Relaxed point defects in AgLiAl2Zn4O8 (P21/c)

Each is one defect in a periodic cell, named by the atoms that it adds and removes. Nearby atoms may have rearranged, and its site needn't be the most stable one. Unless it was free, the lattice is the bulk crystal's, which may come from another functional.

One Ag vacancy (Ag15Al32Li16O128Zn64, charge -1), relaxed in r2SCAN:
255
Lattice="0.0532 10.4689 -10.8945 -0.0532 10.4689 10.8945 13.1617 10.4689 -0.0174" pbc="T T T"
O 1.646 12.019 -10.187
O 8.344 17.126 -10.209
Al 11.68 19.988 -9.961
Al 4.86 14.651 -9.871
Zn 6.653 17.226 -9.171
Zn 3.299 12.08 -9.066
O 3.386 14.084 -9.108
Zn 9.999 17.335 -9.127
O 10.328 19.293 -9.062
O 13.129 19.413 -9.131
Zn 13.187 22.621 -9.103
O 6.217 13.937 -9.017
O 7.039 16.517 -7.364
O 2.923 11.465 -7.285
O 9.863 16.689 -7.263
Zn 0.094 9.554 -7.248
Zn 3.281 9.566 -7.21
O 0.104 11.568 -7.221
Zn 6.57 14.575 -7.168
Zn 3.269 14.681 -7.225
Zn 9.969 19.914 -7.229
O 8.314 13.785 -6.717
O 8.305 19.007 -6.727
Ag 5.016 17.202 -6.553
Al 8.379 17.251 -6.499
O 1.654 8.679 -6.424
Al 1.579 12.135 -6.402
O 1.635 13.912 -6.42
Li 11.571 16.748 -6.304
Li 11.567 21.978 -6.303
O 4.907 14.559 -6.162
O 11.613 19.868 -6.167
O 1.6 6.316 -4.753
O 8.324 11.674 -4.76
O 8.311 16.913 -4.763
O 8.313 22.144 -4.763
O 1.591 11.548 -4.746
O 1.606 16.781 -4.745
Li 1.646 9.446 -4.617
Li 1.649 14.663 -4.615
Al 4.837 14.113 -4.467
Al 11.655 14.05 -4.514
O 11.569 17.512 -4.493
Al 11.647 19.285 -4.515
O 11.565 22.746 -4.493
Al 11.647 24.518 -4.517
Al 4.832 8.91 -4.415
Ag 8.2 14.176 -4.352
Al 4.835 19.39 -4.418
Ag 8.202 19.415 -4.35
O 4.909 12.387 -4.198
O 4.907 17.644 -4.171
Zn 6.601 11.566 -3.793
Zn 3.238 6.263 -3.682
O 3.353 9.488 -3.655
Zn 3.268 11.498 -3.736
Zn 9.97 11.47 -3.684
O 13.105 14.629 -3.683
O 3.366 14.711 -3.672
Zn 13.141 16.649 -3.662
Zn 3.261 16.698 -3.689
Zn 9.965 16.696 -3.681
Zn 6.616 16.776 -3.743
O 13.098 19.858 -3.685
O 3.36 19.967 -3.653
Zn 9.967 21.936 -3.669
Zn 13.143 21.882 -3.665
Zn 6.624 22.037 -3.733
O 13.099 25.093 -3.688
Zn 13.145 27.112 -3.662
O 6.19 9.635 -3.562
O 10.304 14.741 -3.613
O 6.179 14.862 -3.576
O 10.299 19.978 -3.609
O 6.187 20.119 -3.559
O 10.3 25.213 -3.611
O 2.877 6.896 -1.852
O 2.881 12.112 -1.873
O 7.004 12.249 -1.931
O 2.885 17.357 -1.865
O 7.003 17.496 -1.922
O 7.005 22.739 -1.918
Zn 0.048 3.558 -1.801
O 0.08 6.775 -1.779
Zn 0.043 8.795 -1.805
Zn 3.217 8.856 -1.795
O 0.081 12.005 -1.779
O 9.834 12.112 -1.815
Zn 0.054 14.024 -1.807
Zn 3.227 14.065 -1.814
Zn 9.933 14.112 -1.785
Zn 6.553 14.163 -1.763
O 0.088 17.241 -1.78
O 9.826 17.344 -1.814
Zn 3.217 19.313 -1.787
Zn 9.929 19.345 -1.778
O 9.826 22.583 -1.806
Zn 9.941 24.581 -1.78
Zn 6.561 8.954 -1.743
Zn 6.558 19.414 -1.732
O 8.283 9.783 -1.271
O 8.269 15.017 -1.28
O 8.273 20.259 -1.271
O 8.283 25.493 -1.277
Ag 4.987 6.346 -1.123
Al 8.351 11.539 -1.058
Ag 4.985 11.568 -1.145
Ag 4.987 16.801 -1.123
Ag 4.989 22.045 -1.116
O 1.612 4.428 -0.97
O 1.61 9.657 -0.97
Al 1.539 11.43 -0.959
O 1.624 14.891 -0.981
Al 1.543 16.664 -0.952
Al 8.346 16.771 -1.049
O 1.617 20.132 -0.971
Al 8.346 22.014 -1.035
Al 1.533 6.201 -0.948
Li 11.543 12.059 -0.853
Li 11.537 17.292 -0.855
Li 11.54 22.527 -0.852
Li 11.545 27.761 -0.855
O 4.875 9.061 -0.705
O 11.58 14.17 -0.72
O 4.876 14.293 -0.71
O 11.577 19.402 -0.717
O 4.874 19.512 -0.707
O 11.589 24.638 -0.72
O 1.572 6.786 0.702
O 8.287 11.889 0.679
O 1.578 12.017 0.695
O 8.277 17.122 0.684
O 1.584 17.254 0.698
O 8.265 22.361 0.694
Li 1.627 3.653 0.842
Li 1.619 8.891 0.837
Li 1.624 14.127 0.829
Li 1.628 19.375 0.848
Al 11.622 14.751 0.933
Al 11.619 19.989 0.935
Al 11.629 25.22 0.933
Al 4.807 9.407 1.028
O 11.552 11.292 0.954
Al 4.808 14.645 1.023
O 11.541 16.524 0.953
Al 4.805 19.885 1.028
O 11.54 21.761 0.955
O 11.551 26.993 0.952
Ag 8.172 9.373 1.095
Ag 8.173 14.615 1.092
Ag 8.164 19.871 1.124
Ag 8.177 25.07 1.103
O 4.881 5.94 1.24
O 4.883 11.161 1.25
O 4.876 21.64 1.215
O 4.881 16.398 1.25
Zn 6.6 12 1.701
Zn 6.588 17.26 1.724
Zn 3.22 6.829 1.775
O 3.331 8.833 1.793
Zn 3.225 12.071 1.754
Zn 9.946 12.098 1.765
O 3.333 14.068 1.793
O 10.271 14.057 1.836
O 13.074 14.177 1.758
Zn 3.232 17.333 1.773
Zn 9.936 17.343 1.765
Zn 13.111 17.39 1.787
O 3.334 19.318 1.807
O 10.271 19.296 1.838
O 13.073 19.411 1.76
Zn 6.562 22.471 1.791
Zn 9.922 22.566 1.772
Zn 13.112 22.622 1.783
O 10.281 24.525 1.833
O 13.082 24.644 1.761
Zn 13.12 27.865 1.785
O 6.16 8.682 1.888
O 6.158 13.917 1.888
O 6.155 19.172 1.902
O 6.972 11.3 3.533
O 6.978 16.529 3.531
Zn 0.027 4.303 3.642
O 2.852 6.192 3.592
Zn 0.017 9.531 3.643
O 2.864 11.437 3.589
O 9.8 11.447 3.629
Zn 0.025 14.781 3.641
O 2.854 16.667 3.587
O 9.8 16.697 3.631
O 6.962 21.801 3.559
O 9.81 21.93 3.638
O 0.054 6.326 3.668
Zn 6.538 9.38 3.71
Zn 3.188 9.479 3.657
O 0.064 11.553 3.664
Zn 6.536 14.619 3.71
Zn 3.19 14.721 3.656
Zn 9.908 14.7 3.662
O 0.061 16.797 3.665
Zn 6.499 19.942 3.739
Zn 9.893 19.934 3.67
Zn 9.911 25.157 3.663
O 8.254 13.776 4.173
O 8.233 19.024 4.17
Ag 4.96 12.002 4.324
Ag 4.959 17.242 4.329
Al 8.326 12.022 4.398
Al 8.319 17.273 4.393
Al 8.314 22.494 4.397
Al 1.513 6.892 4.496
O 1.588 8.667 4.474
Al 1.513 12.129 4.494
O 1.588 13.901 4.475
Al 1.516 17.381 4.49
Li 11.513 16.749 4.591
Li 11.516 21.979 4.591
O 4.848 9.25 4.735
O 4.848 14.507 4.74
O 11.553 14.639 4.728
O 4.845 19.656 4.746
O 11.553 19.868 4.728
O 11.561 25.106 4.729
O 1.551 11.544 6.145
O 8.26 16.91 6.127
Li 1.595 9.431 6.284
Li 1.592 14.677 6.281
O 11.521 17.512 6.402
Al 11.598 19.284 6.379
O 11.528 22.747 6.402
Al 4.78 14.16 6.475
Ag 8.15 14.19 6.546
Ag 8.152 19.437 6.533
O 4.854 12.405 6.696
O 4.853 17.624 6.735
Zn 3.197 11.494 7.213
O 3.302 14.73 7.242
Zn 9.915 16.7 7.213
Zn 6.577 16.803 7.162
O 13.052 19.858 7.208
Zn 13.091 21.877 7.24
O 6.134 14.879 7.336
O 10.252 19.978 7.285
O 2.831 12.13 9.035
O 6.957 17.502 8.984
Zn -0.001 8.794 9.091
O 0.035 12.009 9.12
Zn 3.163 14.084 9.111
O 9.782 17.346 9.079
Zn 9.887 19.345 9.111
Zn 6.509 14.187 9.166
Al 8.304 16.777 9.848
Al 1.49 11.437 9.953
O 4.821 14.308 10.18
O 11.534 19.402 10.176
